Relaxed structures from a DFT study of one Ru atom on free-standing monolayer 1H-MoSe2 with O in place of one Se of the upper face

They can include metastable forms and reference structures, such as a clean host or a free molecule. Learned potentials proposed many of the starting structures, and made any amorphous part.

A slab (Mo27ORuSe53, net moment 2 μB), relaxed in r2SCAN+rVV10:
82
Lattice="14.8664 8.5831 0 -14.8664 8.5831 0 0 0 17" pbc="T T F"
Se 0.064 0.285 6.64
Se 1.676 3.205 6.751
Se -1.675 2.943 6.912
Se -0.039 5.862 6.927
Se -3.482 11.301 6.93
Se -1.819 14.087 6.889
Se 1.748 14.162 6.907
Se 5.042 14.2 6.912
Se 4.924 2.861 6.951
Se -6.617 5.667 6.989
Se -3.342 5.725 6.963
Se 6.608 5.709 6.982
Se 3.333 5.826 6.96
Se -8.335 8.542 6.975
Se -5.05 8.517 6.985
Se 8.308 8.547 6.995
Se -11.68 8.571 6.966
Se -1.715 8.593 6.981
Se 1.651 8.619 6.978
Se 4.999 8.581 6.994
Se 11.646 8.551 6.952
Se -6.691 11.391 6.98
Se -0.071 11.397 7.034
Se 3.345 11.374 6.973
Se 6.638 11.386 6.996
Se 9.919 11.399 6.978
Se -4.989 14.246 6.996
Mo 1.552 1.449 8.431
Mo -1.524 1.007 8.507
Mo 0.007 3.95 8.542
Mo 1.119 16.162 8.485
Mo -3.307 3.818 8.611
Mo 6.551 3.796 8.634
Mo 3.284 3.9 8.585
Mo -8.282 6.625 8.64
Mo -4.991 6.627 8.645
Mo 8.257 6.641 8.647
Mo -1.704 6.697 8.624
Mo 1.643 6.724 8.62
Mo 4.981 6.69 8.646
Mo -9.992 9.537 8.602
Mo -6.698 9.484 8.643
Mo -3.414 9.471 8.648
Mo -0.034 9.497 8.645
Mo 9.992 9.489 8.631
Mo -1.933 12.222 8.638
Mo -5.037 12.305 8.643
Mo 1.732 12.301 8.645
Mo 8.274 12.347 8.649
Ru -0.174 14.28 8.6
Mo 3.478 15.089 8.606
Mo -3.278 15.192 8.612
Mo 3.331 9.51 8.655
Mo 6.656 9.5 8.66
Mo 4.983 12.345 8.653
O 0.126 0.406 9.532
Se -11.811 8.593 10.126
Se -1.593 2.865 10.205
Se 11.769 8.565 10.223
Se 4.874 2.848 10.264
Se 1.607 3.047 10.288
Se -6.621 5.673 10.305
Se -3.318 5.695 10.294
Se 6.603 5.696 10.307
Se -0.032 5.781 10.264
Se 3.302 5.767 10.279
Se -5.053 8.515 10.31
Se 8.338 8.548 10.303
Se -8.376 8.555 10.284
Se -1.709 8.567 10.3
Se 1.642 8.586 10.305
Se 4.993 8.567 10.319
Se -6.702 11.395 10.304
Se -0.074 11.4 10.261
Se 3.335 11.384 10.335
Se 6.641 11.395 10.317
Se 9.959 11.396 10.287
Se -1.794 14.12 10.335
Se 1.708 14.222 10.308
Se -4.96 14.259 10.275
Se -3.475 11.309 10.36
Se 5.007 14.234 10.36

A slab (Mo27ORuSe53, net moment 2 μB), relaxed in r2SCAN+rVV10:
82
Lattice="14.8664 8.5831 0 -14.8664 8.5831 0 0 0 17" pbc="T T F"
Se -2.013 14.072 6.406
Se -1.648 2.861 6.801
Se 1.66 2.916 6.767
Se -3.323 5.713 6.808
Se 3.293 5.728 6.828
Se 6.558 5.685 6.82
Se 9.788 5.679 6.756
Se -0.013 5.752 6.794
Se -5.025 8.545 6.832
Se -14.831 8.587 6.769
Se -1.68 8.581 6.795
Se 1.646 8.594 6.812
Se 4.957 8.58 6.824
Se 8.255 8.57 6.806
Se 11.595 8.618 6.763
Se -3.405 11.344 6.761
Se -6.692 11.388 6.827
Se 0.043 11.446 6.808
Se 6.609 11.432 6.848
Se 9.907 11.43 6.815
Se -6.63 5.702 6.86
Se -8.342 8.557 6.906
Se -9.959 11.385 6.882
Se 3.311 11.455 6.888
Se 1.738 14.286 6.948
Se 4.956 14.288 6.905
Se -11.646 8.525 7.029
Ru -0.359 15.03 7.955
Mo -1.733 12.378 8.341
Mo -3.332 15.207 8.316
Mo -1.571 0.96 8.444
Mo -5.013 12.36 8.431
Mo -3.301 3.805 8.464
Mo 3.27 3.835 8.504
Mo 6.566 3.796 8.505
Mo 0.006 3.855 8.456
Mo -4.96 6.65 8.492
Mo -1.67 6.681 8.457
Mo 1.631 6.692 8.47
Mo 4.945 6.674 8.483
Mo 8.221 6.657 8.457
Mo -6.651 9.509 8.518
Mo -3.347 9.498 8.462
Mo -0.03 9.537 8.456
Mo 3.304 9.512 8.489
Mo 6.623 9.515 8.486
Mo 9.937 9.505 8.451
Mo 5.001 12.372 8.55
Mo 8.273 12.363 8.502
Mo 1.532 1.184 8.55
Mo -8.249 6.646 8.557
Mo -9.965 9.524 8.586
Mo 1.66 12.385 8.565
Mo 3.41 15.124 8.711
Mo 0.839 15.931 9.554
O 0.015 0.501 9.751
Se -1.629 14.325 9.916
Se 11.647 8.519 10.046
Se -1.642 2.858 10.103
Se -3.293 5.704 10.131
Se 6.593 5.717 10.143
Se -0.027 5.75 10.122
Se 3.284 5.758 10.141
Se -1.677 8.582 10.119
Se 1.616 8.59 10.13
Se 4.965 8.566 10.144
Se 8.293 8.552 10.124
Se -6.625 11.439 10.147
Se -3.332 11.438 10.069
Se 9.945 11.395 10.129
Se -0.092 11.455 10.093
Se -4.948 14.294 10.053
Se 4.915 2.883 10.19
Se 1.61 3.009 10.221
Se -6.562 5.68 10.174
Se -11.709 8.607 10.247
Se -8.279 8.569 10.214
Se -4.971 8.559 10.15
Se 3.335 11.362 10.169
Se 6.655 11.385 10.177
Se -9.758 5.634 10.292
Se 1.998 14.033 10.594

A slab (Mo27ORuSe53, net moment 2 μB), relaxed in r2SCAN+rVV10:
82
Lattice="14.8664 8.5831 0 -14.8664 8.5831 0 0 0 17" pbc="T T F"
Se -2.221 14.134 6.618
Se 2.218 14.134 6.618
Se -0.001 11.478 6.85
Se -1.68 8.573 6.944
Se 1.678 8.573 6.944
Se -3.469 11.341 6.902
Se 3.467 11.341 6.902
Se -0.001 17.048 6.87
Se -4.955 2.862 7.038
Se -1.669 2.861 6.971
Se 1.667 2.861 6.971
Se 4.953 2.862 7.038
Se -9.774 5.724 7.032
Se -3.318 5.718 7.008
Se -0.001 5.727 6.969
Se 3.315 5.718 7.009
Se 9.772 5.724 7.032
Se -5.008 8.549 7.027
Se 5.006 8.549 7.027
Se -11.553 8.613 7.002
Se 11.551 8.613 7.001
Se -6.671 11.424 7.036
Se 6.668 11.424 7.036
Se -6.588 5.711 7.053
Se 6.585 5.711 7.053
Se -8.27 8.584 7.056
Se 8.268 8.584 7.056
Ru -0.002 14.352 7.322
Mo -1.824 12.396 8.441
Mo 1.821 12.396 8.44
Mo -0.001 9.558 8.544
Mo -1.585 0.955 8.6
Mo 1.583 0.955 8.601
Mo -0.001 3.808 8.619
Mo -11.508 6.684 8.624
Mo -1.649 6.685 8.63
Mo 1.647 6.685 8.63
Mo 11.505 6.684 8.624
Mo -3.327 9.522 8.629
Mo 3.324 9.522 8.629
Mo -6.585 3.81 8.715
Mo -3.288 3.815 8.67
Mo 3.286 3.815 8.67
Mo 6.583 3.81 8.715
Mo -8.217 6.682 8.722
Mo -4.946 6.662 8.698
Mo 4.943 6.662 8.698
Mo 8.215 6.682 8.722
Mo -9.937 9.546 8.698
Mo -6.629 9.533 8.707
Mo 6.626 9.533 8.707
Mo 9.934 9.546 8.698
Mo -4.997 12.368 8.66
Mo 4.995 12.368 8.66
Mo -0.001 15.607 9.067
O -0.001 0.3 9.752
Se -0.001 11.552 10.066
Se -1.615 2.832 10.295
Se 1.612 2.832 10.296
Se -3.26 5.728 10.327
Se -0.001 5.722 10.28
Se 3.258 5.728 10.327
Se -11.652 8.585 10.3
Se -4.937 8.585 10.337
Se -1.615 8.624 10.254
Se 1.612 8.624 10.254
Se 4.935 8.586 10.337
Se 11.65 8.585 10.3
Se -3.285 11.445 10.263
Se 3.283 11.445 10.263
Se -4.962 14.298 10.323
Se -1.712 14.261 10.279
Se 1.71 14.261 10.279
Se 4.96 14.298 10.323
Se -4.915 2.865 10.357
Se 4.913 2.865 10.358
Se -6.578 5.717 10.382
Se 6.576 5.717 10.382
Se -8.284 8.595 10.373
Se 8.282 8.595 10.373
Se -6.615 11.442 10.362
Se 6.613 11.442 10.362

A slab (Mo27ORuSe53, net moment 2 μB), relaxed in r2SCAN+rVV10:
82
Lattice="14.8664 8.5831 0 -14.8664 8.5831 0 0 0 17" pbc="T T F"
Se -14.636 8.563 6.641
Se 7.988 8.44 6.844
Se -11.334 8.501 6.788
Se 11.244 8.464 6.824
Se 1.744 2.832 6.903
Se -1.584 3.025 6.864
Se 6.523 5.639 6.933
Se -6.53 5.673 6.945
Se 3.285 5.709 6.93
Se 0.039 5.808 6.905
Se -3.264 5.857 6.873
Se -8.154 8.539 6.923
Se -1.624 8.647 6.949
Se 1.637 8.622 6.942
Se 4.862 8.555 6.949
Se -9.875 11.402 6.912
Se -6.59 11.417 6.936
Se 3.317 11.449 6.933
Se 6.634 11.4 6.947
Se 0.01 11.494 6.937
Se 5.052 14.246 6.906
Se 1.702 14.296 6.891
Se -1.629 14.388 6.915
Se 9.835 5.677 6.952
Se -4.907 8.609 6.955
Se 9.995 11.341 7.016
Se -3.272 11.487 6.953
Ru -0.694 1.271 8.423
Mo -12.97 9.344 8.435
Mo 0.058 3.919 8.548
Mo -11.462 6.661 8.526
Mo 0.096 15.399 8.488
Mo 3.344 3.782 8.568
Mo -3.223 4.089 8.593
Mo -8.185 6.635 8.585
Mo 4.903 6.634 8.605
Mo 8.119 6.609 8.6
Mo -4.904 6.692 8.609
Mo -1.618 6.733 8.602
Mo 1.659 6.706 8.598
Mo 11.518 6.656 8.568
Mo 9.51 9.232 8.59
Mo -9.832 9.477 8.558
Mo -6.564 9.528 8.605
Mo 6.511 9.48 8.608
Mo -3.266 9.58 8.614
Mo 0.011 9.594 8.607
Mo 3.265 9.557 8.608
Mo 11.878 10.129 8.55
Mo -8.264 12.335 8.596
Mo -4.965 12.378 8.604
Mo 1.676 12.429 8.581
Mo 4.987 12.371 8.591
Mo 8.292 12.352 8.602
Mo -1.615 12.485 8.59
O -14.485 8.548 9.526
Se 1.693 2.72 10.138
Se -1.54 2.926 10.249
Se -9.864 5.7 10.229
Se 9.86 5.697 10.231
Se -11.46 8.515 10.229
Se -8.203 8.542 10.247
Se 10.003 11.332 10.167
Se -9.907 11.376 10.237
Se 1.675 14.394 10.185
Se -1.573 14.474 10.194
Se 6.525 5.631 10.272
Se -6.551 5.678 10.255
Se 3.273 5.67 10.255
Se -3.255 5.838 10.334
Se 0.041 5.752 10.262
Se 11.305 8.478 10.297
Se -4.916 8.608 10.268
Se -1.618 8.639 10.271
Se 1.636 8.612 10.27
Se 4.861 8.553 10.269
Se -6.6 11.421 10.27
Se 6.624 11.414 10.256
Se -3.26 11.508 10.258
Se 0.019 11.522 10.253
Se 3.307 11.478 10.258
Se 8.009 8.441 10.359

A slab (Mo27ORuSe53, net moment 2 μB), relaxed in r2SCAN+rVV10:
82
Lattice="14.8664 8.5831 0 -14.8664 8.5831 0 0 0 17" pbc="T T F"
Se 11.3 8.447 6.526
Se -4.973 2.887 6.804
Se -6.611 5.723 6.815
Se 6.555 5.688 6.846
Se 4.91 8.535 6.842
Se -11.528 8.567 6.808
Se -8.262 8.58 6.839
Se -4.959 8.598 6.831
Se 8.172 8.556 6.796
Se -6.642 11.433 6.835
Se -3.307 11.441 6.827
Se -0.008 11.426 6.833
Se 3.295 11.409 6.817
Se 6.585 11.415 6.805
Se -5 14.25 6.802
Se -1.605 14.293 6.795
Se 1.67 14.275 6.807
Se 4.971 14.278 6.807
Se 0.016 17.147 6.756
Se 4.902 2.849 6.889
Se -1.66 2.985 6.86
Se -0.003 5.696 6.931
Se 3.26 5.662 6.907
Se -3.308 5.752 6.866
Se -1.655 8.575 6.859
Se 1.632 8.551 6.87
Se 1.573 2.792 7.036
Mo 12.939 9.448 8.129
Mo 11.557 6.673 8.394
Mo 9.862 9.52 8.405
Mo -3.357 3.851 8.521
Mo 4.927 6.647 8.527
Mo -8.259 6.656 8.478
Mo -4.982 6.697 8.49
Mo -1.656 6.7 8.549
Mo 8.231 6.656 8.465
Mo -9.908 9.502 8.518
Mo -6.611 9.536 8.494
Mo -3.31 9.549 8.5
Mo -0.013 9.54 8.514
Mo 3.29 9.524 8.503
Mo 6.567 9.515 8.477
Mo -8.277 12.376 8.517
Mo -4.972 12.377 8.482
Mo -1.655 12.415 8.477
Mo 1.66 12.375 8.478
Mo 4.948 12.371 8.468
Mo 8.231 12.384 8.461
Mo 3.337 15.236 8.471
Mo 0.071 15.267 8.456
Mo 3.283 3.776 8.589
Mo 1.643 6.676 8.565
Mo -13.105 9.317 8.586
Mo -0.065 3.905 8.709
O 0.494 16.837 9.737
Ru -0.605 1.276 9.764
Se 11.566 8.584 10.029
Se -6.624 5.699 10.136
Se 8.246 8.571 10.106
Se 3.305 11.438 10.145
Se 6.592 11.425 10.129
Se 9.858 11.404 10.109
Se -3.304 11.47 10.146
Se -0.01 11.468 10.146
Se -4.941 14.312 10.095
Se 1.675 14.275 10.127
Se 4.968 14.264 10.131
Se -1.628 14.377 10.089
Se 3.299 5.705 10.221
Se 6.61 5.71 10.162
Se -3.369 5.779 10.17
Se -11.461 8.476 10.233
Se -8.238 8.552 10.153
Se -4.967 8.598 10.155
Se -1.673 8.623 10.183
Se 1.646 8.614 10.185
Se 4.942 8.572 10.162
Se -9.898 11.406 10.198
Se -6.608 11.437 10.159
Se 1.647 2.754 10.272
Se 0.001 5.843 10.279
Se -1.767 3.255 10.474

A slab (Mo27ORuSe53, net moment 2 μB), relaxed in r2SCAN+rVV10:
82
Lattice="14.8664 8.5831 0 -14.8664 8.5831 0 0 0 17" pbc="T T F"
Se -14.534 8.429 6.306
Se -1.719 3.127 6.58
Se -11.348 8.557 6.614
Se 1.688 2.931 6.678
Se 0 5.873 6.745
Se 1.72 14.225 6.665
Se 4.997 2.889 6.765
Se -9.824 5.684 6.757
Se -6.554 5.703 6.85
Se -3.316 5.784 6.836
Se 3.294 5.778 6.794
Se -8.167 8.577 6.793
Se 4.947 8.6 6.842
Se 1.628 8.654 6.841
Se 3.308 11.443 6.818
Se 6.629 11.426 6.844
Se 6.591 5.745 6.864
Se 9.836 5.718 6.894
Se -4.913 8.615 6.871
Se -1.664 8.653 6.875
Se -6.593 11.448 6.861
Se 9.899 11.374 6.901
Se -3.293 11.506 6.918
Se -0.062 11.51 6.869
Se -1.763 14.401 6.926
Se 8.296 8.578 6.953
Se 11.708 8.61 7.258
Ru -0.701 1.398 7.851
Mo -13.055 9.431 8.173
Mo -0.019 3.959 8.337
Mo -11.511 6.681 8.34
Mo 0.184 15.325 8.291
Mo 3.311 3.824 8.393
Mo -9.864 9.532 8.4
Mo 6.585 3.809 8.488
Mo -3.361 3.851 8.457
Mo -8.231 6.677 8.456
Mo -4.93 6.7 8.521
Mo -1.633 6.708 8.493
Mo 1.632 6.716 8.467
Mo 4.914 6.689 8.494
Mo -6.591 9.533 8.507
Mo 6.565 9.543 8.527
Mo -0.007 9.598 8.525
Mo 3.291 9.563 8.496
Mo 1.658 12.445 8.456
Mo 4.965 12.406 8.466
Mo 8.257 12.387 8.526
Mo 8.198 6.64 8.586
Mo -3.297 9.581 8.556
Mo -4.995 12.396 8.562
Mo -1.657 12.505 8.553
Mo 11.302 6.593 8.703
Mo 9.866 9.54 8.688
Mo 13.085 8.517 9.318
O -14.606 8.551 9.269
Se -1.598 2.673 9.913
Se 1.621 2.765 9.924
Se -11.569 8.584 9.996
Se 4.903 2.837 10.086
Se 0.01 5.711 10.128
Se 3.254 5.685 10.108
Se -9.922 5.756 10.078
Se -8.276 8.577 10.118
Se 3.294 11.492 10.13
Se 1.698 14.411 10.052
Se -4.95 2.935 10.221
Se -6.613 5.742 10.153
Se -3.267 5.715 10.157
Se 6.503 5.689 10.183
Se -4.951 8.596 10.193
Se -1.635 8.604 10.182
Se 1.645 8.608 10.155
Se 4.9 8.586 10.168
Se 8.115 8.577 10.238
Se -6.668 11.41 10.179
Se -3.288 11.503 10.214
Se 0.02 11.536 10.167
Se 6.574 11.467 10.167
Se -1.537 14.602 10.189
Se -5.145 14.185 10.325
Se 11.095 8.417 10.694

A slab (Mo27ORuSe53), relaxed in r2SCAN+rVV10:
82
Lattice="14.8664 8.5831 0 -14.8664 8.5831 0 0 0 17" pbc="T T F"
Se -0.001 17.139 6.314
Se -1.666 2.851 6.462
Se 1.664 2.851 6.462
Se -6.613 5.714 6.52
Se -3.309 5.712 6.511
Se -0.001 5.724 6.493
Se 3.307 5.713 6.511
Se 6.61 5.714 6.52
Se -11.569 8.577 6.488
Se -8.268 8.579 6.522
Se -4.959 8.577 6.527
Se -1.654 8.578 6.527
Se 1.652 8.578 6.527
Se 4.957 8.577 6.527
Se 8.266 8.579 6.523
Se 11.566 8.577 6.489
Se -9.904 11.433 6.51
Se -6.599 11.437 6.528
Se -3.287 11.445 6.538
Se -0.001 11.424 6.535
Se 3.285 11.445 6.539
Se 6.597 11.437 6.528
Se 9.902 11.433 6.511
Se -4.948 14.294 6.518
Se 4.946 14.294 6.518
Se -1.611 14.3 6.551
Se 1.609 14.3 6.55
Mo -1.576 0.922 8.073
Mo 1.575 0.922 8.073
Mo -0.001 3.789 8.121
Mo -3.297 3.79 8.156
Mo 3.295 3.791 8.156
Mo -11.572 6.682 8.169
Mo -8.267 6.67 8.175
Mo -4.957 6.662 8.177
Mo -1.652 6.656 8.168
Mo 1.65 6.656 8.168
Mo 4.955 6.662 8.177
Mo 8.264 6.669 8.175
Mo 11.569 6.682 8.17
Mo -9.936 9.532 8.171
Mo -6.615 9.528 8.184
Mo -3.306 9.525 8.187
Mo -0.001 9.52 8.194
Mo 3.304 9.525 8.187
Mo 6.613 9.528 8.184
Mo 9.934 9.533 8.171
Mo -8.261 12.388 8.178
Mo -4.949 12.396 8.189
Mo -1.618 12.376 8.203
Mo 1.616 12.376 8.203
Mo 4.947 12.396 8.189
Mo 8.258 12.388 8.178
Mo -0.001 15.396 8.152
O -0.001 0.074 9.139
Se -1.614 2.793 9.779
Se 1.613 2.793 9.779
Se 4.939 2.85 9.826
Se -9.916 5.729 9.834
Se -6.611 5.714 9.834
Se -3.297 5.691 9.824
Se -0.001 5.678 9.809
Se 3.295 5.691 9.824
Se 6.609 5.714 9.834
Se 9.913 5.729 9.834
Se -11.663 8.595 9.799
Se -8.285 8.579 9.832
Se -4.962 8.568 9.839
Se -1.657 8.554 9.839
Se 1.655 8.554 9.839
Se 4.96 8.568 9.839
Se 8.282 8.579 9.833
Se 11.66 8.595 9.799
Se -6.609 11.438 9.84
Se -3.299 11.432 9.847
Se 3.297 11.432 9.847
Se 6.607 11.438 9.84
Se 9.925 11.434 9.827
Se -0.001 11.419 9.875
Se -1.74 14.287 9.947
Se 1.737 14.288 9.946
Ru -0.003 15.743 10.686

A slab (Mo27ORuSe53, net moment 2 μB), relaxed in r2SCAN+rVV10:
82
Lattice="14.8664 8.5831 0 -14.8664 8.5831 0 0 0 17" pbc="T T F"
Se -0.002 0.346 6.436
Se -1.703 2.98 6.865
Se 1.698 2.98 6.865
Se -11.539 8.563 6.939
Se 11.534 8.564 6.938
Se -4.96 2.87 6.981
Se 4.956 2.87 6.981
Se -6.614 5.715 7.017
Se 6.61 5.714 7.017
Se -3.318 5.774 6.989
Se -0.002 5.816 6.961
Se 3.314 5.774 6.989
Se -8.277 8.567 7.022
Se 8.272 8.567 7.021
Se -6.65 11.423 7.036
Se -3.417 11.385 7.029
Se 3.413 11.385 7.03
Se 6.646 11.423 7.036
Se -4.988 8.573 7.051
Se -1.647 8.649 7.066
Se 1.643 8.649 7.066
Se 4.983 8.573 7.051
Se -4.975 14.273 7.064
Se -1.73 14.267 7.062
Se 1.726 14.267 7.062
Se 4.971 14.273 7.064
Se -0.002 11.56 7.307
Mo -0.002 15.799 8.242
Mo -1.584 1.024 8.418
Mo 1.58 1.024 8.418
Mo -0.002 3.852 8.539
Mo -3.299 3.842 8.613
Mo 3.294 3.842 8.613
Mo -9.961 9.55 8.638
Mo 9.957 9.55 8.638
Mo -6.575 3.807 8.676
Mo 6.571 3.807 8.676
Mo -11.541 6.701 8.7
Mo -8.248 6.665 8.691
Mo -4.97 6.655 8.681
Mo -1.663 6.696 8.662
Mo 1.659 6.696 8.662
Mo 4.966 6.654 8.681
Mo 8.244 6.665 8.69
Mo 11.537 6.702 8.699
Mo -6.659 9.523 8.698
Mo -3.352 9.515 8.732
Mo 3.347 9.515 8.732
Mo 6.655 9.523 8.698
Mo -5.026 12.338 8.73
Mo 5.022 12.337 8.731
Mo -0.002 9.517 8.777
Mo -1.994 12.29 8.837
Mo 1.99 12.289 8.838
Ru -0.002 13.815 9.147
O -0.002 0.192 9.412
Se -1.598 2.824 10.19
Se 1.593 2.824 10.19
Se -11.721 8.658 10.235
Se 11.716 8.658 10.235
Se -4.895 2.86 10.305
Se 4.891 2.86 10.305
Se -9.873 5.722 10.349
Se -6.6 5.703 10.348
Se -3.292 5.701 10.316
Se -0.002 5.689 10.275
Se 3.287 5.701 10.316
Se 6.595 5.703 10.348
Se 9.868 5.722 10.348
Se -8.336 8.585 10.333
Se 8.331 8.585 10.333
Se -5.019 8.531 10.357
Se -1.675 8.543 10.383
Se 1.671 8.543 10.383
Se 5.015 8.53 10.357
Se -6.704 11.418 10.369
Se 6.7 11.418 10.369
Se -3.509 11.313 10.499
Se 3.505 11.312 10.5
Se -0.002 11.423 10.455
Se -1.927 14.188 10.563
Se 1.923 14.187 10.564

A slab (Mo27ORuSe53, net moment 2 μB), relaxed in r2SCAN+rVV10:
82
Lattice="14.8664 8.5831 0 -14.8664 8.5831 0 0 0 17" pbc="T T F"
Se -0.001 0.033 6.62
Se -2.08 14.17 6.666
Se 2.079 14.169 6.662
Se -1.682 2.881 6.844
Se 1.68 2.881 6.844
Se -0.001 11.444 6.847
Se -3.322 5.724 6.907
Se -0.001 5.734 6.868
Se 3.32 5.724 6.907
Se -11.549 8.583 6.929
Se -4.996 8.562 6.936
Se -1.674 8.576 6.876
Se 1.672 8.576 6.875
Se 4.994 8.562 6.935
Se 11.546 8.583 6.929
Se -9.901 11.436 6.94
Se -3.398 11.383 6.883
Se 3.396 11.382 6.883
Se 9.899 11.436 6.94
Se -9.823 5.73 6.966
Se -6.6 5.712 6.956
Se 6.598 5.712 6.956
Se 9.821 5.73 6.967
Se -8.266 8.581 6.964
Se 8.264 8.581 6.964
Se -6.641 11.431 6.95
Se 6.639 11.431 6.95
Ru 0 14.879 7.452
Mo -1.605 0.988 8.471
Mo 1.603 0.988 8.47
Mo -0.001 3.807 8.502
Mo -1.651 6.674 8.541
Mo 1.649 6.674 8.54
Mo -0.001 9.532 8.505
Mo -1.731 12.388 8.468
Mo 1.729 12.388 8.467
Mo -6.594 3.81 8.616
Mo -3.292 3.818 8.562
Mo 3.29 3.818 8.562
Mo 6.592 3.81 8.616
Mo -11.517 6.677 8.6
Mo -8.223 6.679 8.632
Mo -4.948 6.664 8.599
Mo 4.946 6.664 8.599
Mo 8.22 6.679 8.633
Mo 11.514 6.678 8.601
Mo -9.93 9.542 8.61
Mo -6.622 9.533 8.616
Mo -3.321 9.512 8.56
Mo 3.319 9.511 8.56
Mo 6.62 9.533 8.616
Mo 9.928 9.542 8.61
Mo -4.987 12.379 8.596
Mo 4.985 12.379 8.596
O -0.001 0.272 9.538
Mo -0.001 15.544 9.468
Se -0.001 11.475 10.098
Se -1.614 2.836 10.183
Se 1.612 2.836 10.183
Se -3.268 5.717 10.229
Se -0.001 5.701 10.182
Se 3.266 5.717 10.229
Se -11.659 8.612 10.213
Se -1.63 8.585 10.193
Se 1.627 8.585 10.193
Se 11.656 8.613 10.214
Se -3.296 11.417 10.202
Se 3.293 11.417 10.202
Se -4.919 2.869 10.255
Se 4.917 2.869 10.255
Se -9.878 5.716 10.263
Se -6.576 5.714 10.283
Se 6.573 5.714 10.283
Se 9.876 5.716 10.264
Se -8.278 8.594 10.283
Se -4.946 8.575 10.252
Se 4.943 8.575 10.252
Se 8.275 8.594 10.282
Se -6.619 11.438 10.275
Se 6.617 11.438 10.275
Se -1.807 14.177 10.38
Se 1.805 14.176 10.38

A slab (Mo27ORuSe53, net moment 2 μB), relaxed in r2SCAN+rVV10:
82
Lattice="14.8664 8.5831 0 -14.8664 8.5831 0 0 0 17" pbc="T T F"
Se -1.632 3.176 6.657
Se 11.309 8.424 6.658
Se -4.949 2.867 6.817
Se -3.295 5.997 6.777
Se 8.035 8.453 6.777
Se 6.546 5.647 6.934
Se -6.586 5.756 6.893
Se 0.042 5.777 6.936
Se 4.887 8.54 6.937
Se -4.944 8.679 6.938
Se -1.608 8.689 6.934
Se 6.597 11.425 6.893
Se -4.973 14.257 6.936
Se 1.673 2.756 7.003
Se -9.869 5.708 6.953
Se 3.288 5.665 6.965
Se -11.52 8.554 6.992
Se -8.236 8.586 6.959
Se 1.655 8.598 6.955
Se -9.919 11.401 6.975
Se -6.61 11.45 6.954
Se 3.322 11.438 6.959
Se -3.253 11.502 6.965
Se 0.042 11.488 6.975
Se 1.707 14.298 6.992
Se -1.541 14.356 7.003
Se -0.026 0.025 7.102
Mo -2.885 1.677 8.209
Mo -3.218 4.179 8.419
Mo 9.647 9.296 8.419
Mo -6.585 3.812 8.494
Mo 0.021 3.831 8.557
Mo 3.304 3.761 8.641
Mo -11.487 6.642 8.645
Mo 4.933 6.635 8.608
Mo 8.19 6.634 8.562
Mo -8.205 6.665 8.598
Mo -4.931 6.743 8.554
Mo 1.665 6.687 8.611
Mo -1.641 6.772 8.562
Mo -9.87 9.509 8.644
Mo 3.299 9.529 8.614
Mo 6.571 9.497 8.554
Mo -6.594 9.56 8.615
Mo -3.27 9.592 8.608
Mo 0.03 9.579 8.623
Mo -8.271 12.367 8.623
Mo -4.95 12.396 8.611
Mo -1.596 12.44 8.641
Mo 1.705 12.391 8.644
Mo 5.001 12.372 8.598
Mo -3.299 15.248 8.557
Mo -13.152 9.382 8.704
Mo 0.174 15.297 8.704
Ru -1.136 0.666 9.162
Se -4.791 2.776 9.947
O -14.326 8.281 9.949
Se -1.618 2.948 10.208
Se -6.532 5.674 10.207
Se -0.003 5.738 10.222
Se 9.905 5.732 10.222
Se 11.513 8.526 10.208
Se 6.695 11.418 10.207
Se 1.624 2.798 10.281
Se -9.822 5.681 10.274
Se 3.291 5.692 10.279
Se 6.587 5.691 10.266
Se -3.281 5.847 10.251
Se -11.46 8.522 10.343
Se 8.171 8.516 10.251
Se -8.201 8.555 10.281
Se -4.931 8.617 10.251
Se -1.626 8.632 10.266
Se 1.661 8.585 10.282
Se 4.947 8.561 10.251
Se -9.904 11.415 10.301
Se 3.366 11.424 10.281
Se -6.595 11.451 10.282
Se -3.275 11.486 10.279
Se 0.037 11.468 10.301
Se 1.765 14.262 10.343
Se -1.603 14.377 10.281

A slab (Mo27ORuSe53, net moment 2 μB), relaxed in r2SCAN+rVV10:
82
Lattice="14.8664 8.5831 0 -14.8664 8.5831 0 0 0 17" pbc="T T F"
Se -14.428 8.341 6.378
Se -11.38 8.55 6.869
Se 1.781 14.18 6.869
Se 1.641 2.9 6.961
Se -9.782 5.658 6.985
Se -8.175 8.559 7.027
Se -9.893 11.44 7.011
Se 0.022 11.447 7.011
Se 3.376 11.4 7.027
Se -1.681 14.312 6.961
Se -1.621 2.967 7.088
Se -6.512 5.668 7.113
Se 3.291 5.712 7.06
Se 6.573 5.69 7.077
Se 9.872 5.719 7.104
Se -0.007 5.774 7.104
Se -3.276 5.864 7.074
Se 8.159 8.504 7.074
Se 11.496 8.519 7.089
Se -4.925 8.622 7.094
Se -1.632 8.645 7.077
Se 1.66 8.589 7.06
Se 4.946 8.554 7.094
Se 6.71 11.405 7.113
Se -6.599 11.45 7.06
Se -3.292 11.476 7.06
Se -4.781 2.771 7.353
Ru -1.132 0.664 8.071
Mo -13.18 9.397 8.384
Mo 0.148 15.315 8.384
Mo -11.489 6.644 8.547
Mo -9.87 9.514 8.639
Mo 1.702 12.389 8.639
Mo 0.018 3.837 8.735
Mo 3.293 3.754 8.666
Mo 4.927 6.631 8.741
Mo -8.207 6.661 8.698
Mo 1.663 6.694 8.73
Mo 3.3 9.534 8.723
Mo -6.597 9.558 8.723
Mo -3.27 9.6 8.741
Mo 0.028 9.586 8.715
Mo -8.278 12.366 8.715
Mo -4.957 12.395 8.73
Mo 5.003 12.376 8.698
Mo -1.595 12.453 8.666
Mo -3.305 15.249 8.735
Mo -6.569 3.804 8.822
Mo 8.177 6.633 8.774
Mo -4.927 6.739 8.779
Mo -1.647 6.785 8.774
Mo 6.575 9.496 8.779
Mo -3.198 4.183 8.89
Mo 9.655 9.277 8.89
Mo -2.889 1.679 9.073
O -14.68 8.486 9.344
Se 1.618 2.646 10.23
Se -11.616 8.546 10.189
Se 1.667 14.386 10.189
Se -1.473 14.458 10.23
Se -9.917 5.736 10.306
Se -8.269 8.575 10.349
Se -9.945 11.379 10.339
Se 0.048 11.522 10.338
Se 3.315 11.472 10.349
Se 3.272 5.639 10.37
Se 6.541 5.641 10.413
Se -6.6 5.75 10.421
Se 0.035 5.764 10.387
Se 4.889 8.547 10.404
Se 1.655 8.608 10.387
Se -4.949 8.675 10.404
Se -1.606 8.697 10.412
Se -6.618 11.445 10.387
Se 6.596 11.44 10.421
Se -3.238 11.529 10.37
Se -4.965 14.27 10.387
Se -4.916 2.849 10.493
Se -1.605 3.132 10.622
Se -3.291 5.983 10.554
Se 11.361 8.423 10.622
Se 8.049 8.458 10.554
